Relaxed structures from a DFT study of S on Zr's site at the I2 stacking fault on (0001) in Zr (P63/mmc)

They can include metastable forms and reference structures, such as a clean host or a free molecule. Learned potentials proposed many of the starting structures, and made any amorphous part.

A guest at one site (SZr119), relaxed in r2SCAN:
120
Lattice="9.7341 -5.62 0 0 11.24 0 -1.6224 -0.9367 25.819" pbc="T T T"
Zr 1.405 -0.802 1.95
Zr 6.535 1.893 2.439
Zr 1.638 4.649 2.44
Zr 6.423 -3.697 2.575
Zr 8.086 -0.958 2.592
Zr 4.84 -0.928 2.596
Zr -0.081 1.922 2.59
Zr 3.196 1.864 2.557
Zr 4.879 4.733 2.592
Zr 8.037 4.741 2.59
Zr 3.233 7.526 2.596
Zr -0.009 7.554 2.558
Zr 0.065 -0.028 4.968
Zr 3.188 -0.021 5.054
Zr 6.477 0.042 5.11
Zr 4.888 2.784 5.082
Zr 8.076 2.8 5.113
Zr 1.62 2.858 5.113
Zr 0.039 5.628 5.083
Zr 3.208 5.622 5.111
Zr 1.62 8.501 5.055
Zr 4.871 -2.805 5.158
Zr 8.097 -2.823 5.156
Zr 6.501 5.653 5.154
Zr 1.621 -0.93 7.65
Zr 6.466 -3.729 7.744
Zr 4.852 -0.924 7.713
Zr 8.115 -0.913 7.695
Zr -0.003 1.851 7.687
Zr 3.249 1.871 7.69
Zr 6.481 1.892 7.708
Zr 1.605 4.687 7.708
Zr 4.852 4.672 7.693
Zr 8.134 4.702 7.685
Zr 0.008 7.5 7.693
Zr 3.229 7.507 7.714
Zr 4.854 -2.796 10.319
Zr 8.111 -2.797 10.299
Zr -0.007 0.004 10.278
Zr 3.232 0.011 10.281
Zr 6.484 0.006 10.292
Zr 1.613 2.821 10.293
Zr 4.852 2.818 10.298
Zr 8.104 2.82 10.295
Zr -0.009 5.634 10.297
Zr 3.242 5.632 10.29
Zr 6.48 5.624 10.296
Zr 1.61 8.448 10.285
Zr 8.113 -4.671 12.892
Zr 3.241 -1.852 12.894
Zr 6.495 -1.856 12.9
Zr 4.868 0.948 12.895
Zr 1.62 0.953 12.888
Zr 8.113 0.954 12.894
Zr 0.003 3.761 12.899
Zr 3.244 3.763 12.894
Zr 6.491 3.761 12.898
Zr 1.623 6.574 12.888
Zr 4.87 6.567 12.894
Zr 0 9.384 12.902
Zr 6.501 -3.726 15.489
Zr 1.618 -0.915 15.501
Zr 4.866 -0.926 15.495
Zr 8.107 -0.909 15.493
Zr 0 1.883 15.49
Zr 3.232 1.892 15.486
Zr 6.493 1.891 15.491
Zr 1.63 4.706 15.493
Zr 4.866 4.688 15.49
Zr 8.109 4.701 15.504
Zr -0.004 7.512 15.501
Zr 3.234 7.518 15.476
Zr 4.854 6.576 18.041
Zr 8.116 -4.7 18.102
Zr 3.233 -1.853 18.079
Zr 6.498 -1.849 18.092
Zr 1.631 0.94 18.098
Zr 8.121 0.95 18.098
Zr 4.866 0.962 18.077
Zr 3.237 3.744 18.093
Zr -0.01 3.756 18.077
Zr 6.518 3.768 18.105
Zr 1.61 6.573 18.076
Zr 0.003 9.381 18.137
Zr 6.478 -3.756 20.619
Zr 4.881 4.718 20.618
Zr 3.25 7.502 20.614
Zr 1.574 -0.953 20.715
Zr 4.859 -0.894 20.66
Zr 8.151 -0.925 20.687
Zr 0 1.922 20.658
Zr 3.267 1.853 20.688
Zr 6.458 1.87 20.662
Zr 1.59 4.688 20.661
Zr 0.001 7.563 20.712
Zr 8.174 4.662 20.796
Zr 8.033 -4.635 23.189
Zr 3.22 -1.864 23.182
Zr 6.464 -1.893 23.188
Zr 1.577 0.93 23.22
Zr 8.109 0.995 23.222
Zr 3.26 3.797 23.187
Zr 6.416 3.813 23.192
Zr 1.612 6.592 23.181
Zr 4.8 6.606 23.204
Zr 4.913 0.957 23.336
Zr 0.015 3.713 23.336
Zr -0.218 9.502 23.819
S 7.779 -6.358 25.794
Zr 3.31 -3.773 25.798
Zr 6.546 -3.822 25.797
Zr 4.987 -1.038 25.798
Zr 8.059 -0.965 25.797
Zr 1.97 -0.945 25.796
Zr -0.001 1.493 25.796
Zr 3.251 1.948 25.797
Zr 6.829 2.078 25.796
Zr 1.779 4.646 25.796
Zr 4.968 4.687 25.799
Zr 0.19 7.212 25.795
